Relaxed surfaces of NiRhTe4 (C2/m)

Miller indices refer to the conventional cell with roughly a = 12.7 Å, b = 3.9 Å, c = 6.9 Å, beta = 122.5°. A slab's termination, or an adsorbate's site, needn't be the most stable one. Unless it was free, the lattice is the bulk crystal's, which may come from another functional.

A (31-1) slab with O added as an adsorbate (3 Ni, 1 O, 3 Rh and 12 Te atoms), relaxed in RPBE with the first 10 atoms held:
19
Lattice="6.6982 0 0 -2.2933 7.5219 0 0 0 20.6726" pbc="T T F"
Te -1.052 3.689 5.907
Te -0.003 0.028 6.107
Te 3.232 1.038 6.392
Ni 1.018 2.331 6.426
Rh -0.108 6.1 6.388
Te 2.101 4.632 6.47
Te 0.053 6.136 8.942
Rh 3.444 1.031 9.086
Te 1.183 2.43 9.08
Ni 2.297 4.791 9.086
Te 3.406 7.139 9.119
Te 4.536 3.453 9.284
Te 3.75 1.199 11.747
Te 2.486 5.035 11.672
Ni 3.595 7.305 11.81
Rh 4.756 3.617 11.865
Te 0.271 2.082 12.063
Te -1.084 6.1 12.783
O 4.989 4.538 13.772

A (31-1) slab with O added as an adsorbate (3 Ni, 1 O, 3 Rh and 12 Te atoms), relaxed in RPBE with the first 10 atoms held:
19
Lattice="6.6982 0 0 -2.2933 7.5219 0 0 0 20.6726" pbc="T T F"
Te -1.052 3.689 5.907
Te -0.003 0.028 6.107
Te 3.232 1.038 6.392
Ni 1.018 2.331 6.426
Rh -0.108 6.1 6.388
Te 2.101 4.632 6.47
Te 0.053 6.136 8.942
Rh 3.444 1.031 9.086
Te 1.183 2.43 9.08
Ni 2.297 4.791 9.086
Te 3.419 7.16 9.154
Te 4.531 3.436 9.319
O 1.152 2.413 11.271
Te 2.346 4.983 11.675
Te 3.53 0.941 11.806
Ni 3.453 7.225 11.803
Rh 4.493 3.461 11.89
Te -1.174 5.866 12.297
Te -0.227 1.944 12.599

A (31-1) slab with O added as an adsorbate (3 Ni, 1 O, 3 Rh and 12 Te atoms), relaxed in RPBE with the first 10 atoms held:
19
Lattice="6.6982 0 0 -2.2933 7.5219 0 0 0 20.6726" pbc="T T F"
Te -1.052 3.689 5.907
Te -0.003 0.028 6.107
Te 3.232 1.038 6.392
Ni 1.018 2.331 6.426
Rh -0.108 6.1 6.388
Te 2.101 4.632 6.47
Te 0.053 6.136 8.942
Rh 3.444 1.031 9.086
Te 1.183 2.43 9.08
Ni 2.297 4.791 9.086
Te 3.408 7.147 9.116
Te 4.535 3.449 9.271
Te 2.426 4.97 11.7
Te 3.551 1.043 11.801
Rh 4.638 3.503 11.839
Ni 3.478 7.282 11.751
Te 0.121 2.036 12.102
Te -1.125 5.915 12.328
O -1.098 5.909 14.178

A (31-1) slab (3 Ni, 3 Rh and 12 Te atoms), relaxed in RPBE with the first 10 atoms held:
18
Lattice="6.6982 0 0 -2.2933 7.5219 0 0 0 20.6726" pbc="T T F"
Te -1.052 3.689 5.907
Te -0.003 0.028 6.107
Te 3.232 1.038 6.392
Ni 1.018 2.331 6.426
Rh -0.108 6.1 6.388
Te 2.101 4.632 6.47
Te 0.053 6.136 8.942
Rh 3.444 1.031 9.086
Te 1.183 2.43 9.08
Ni 2.297 4.791 9.086
Te 3.412 7.152 9.086
Te 4.539 3.45 9.241
Te 2.495 4.963 11.704
Ni 3.578 7.259 11.746
Te 3.661 1.029 11.785
Rh 4.697 3.49 11.798
Te 0.186 2.036 12.062
Te -1.063 5.9 12.289
